Relaxed structures: BaSr2In4O9

In BaSr2In4O9, every In atom was replaced by Al, Ga or Tl. Each began in the structure of BaSr2In4O9, and the atoms and the lattice relaxed within its symmetry.

BaSr2In4O9 (R32), relaxed in PBEsol:
{"group": "R32", "cell": {"a": 5.809, "c": 24.327}, "sites": [["Ba", "3a", 0, 0, 0], ["In", "6c", 0, 0, 0.1581], ["In", "6c", 0, 0, 0.281], ["O", "9d", 0, 0.4455, 0], ["O", "18f", 0.0151, 0.592, 0.4437], ["Sr", "6c", 0, 0, 0.4132]]}

BaSr2Al4O9 (R-3m), unstable to distortion according to a learned potential, relaxed in r2SCAN:
{"group": "R-3m", "cell": {"a": 5.358, "c": 21.73}, "sites": [["Al", "6c", 0, 0, 0.1586], ["Al", "6c", 0, 0, 0.2831], ["Ba", "3a", 0, 0, 0], ["O", "9e", 0, 0.5, 0], ["O", "18h", 0.0153, 0.5076, 0.4442], ["Sr", "6c", 0, 0, 0.4219]]}

BaSr2Tl4O9 (R32), unstable to distortion according to a learned potential, relaxed in r2SCAN:
{"group": "R32", "cell": {"a": 5.987, "c": 25.276}, "sites": [["Ba", "3a", 0, 0, 0], ["O", "9d", 0, 0.4326, 0], ["O", "18f", 0.0148, 0.6098, 0.4435], ["Sr", "6c", 0, 0, 0.411], ["Tl", "6c", 0, 0, 0.1574], ["Tl", "6c", 0, 0, 0.2803]]}

BaSr2Ga4O9 (R32), held on the lattice of BaSr2In4O9, relaxed in PBEsol:
{"group": "R32", "cell": {"a": 5.809, "c": 24.327}, "sites": [["Ba", "3a", 0, 0, 0], ["Ga", "6c", 0, 0, 0.1632], ["Ga", "6c", 0, 0, 0.2808], ["O", "9d", 0, 0.4846, 0], ["O", "18f", 0.0236, 0.5435, 0.4456], ["Sr", "6c", 0, 0, 0.4134]]}
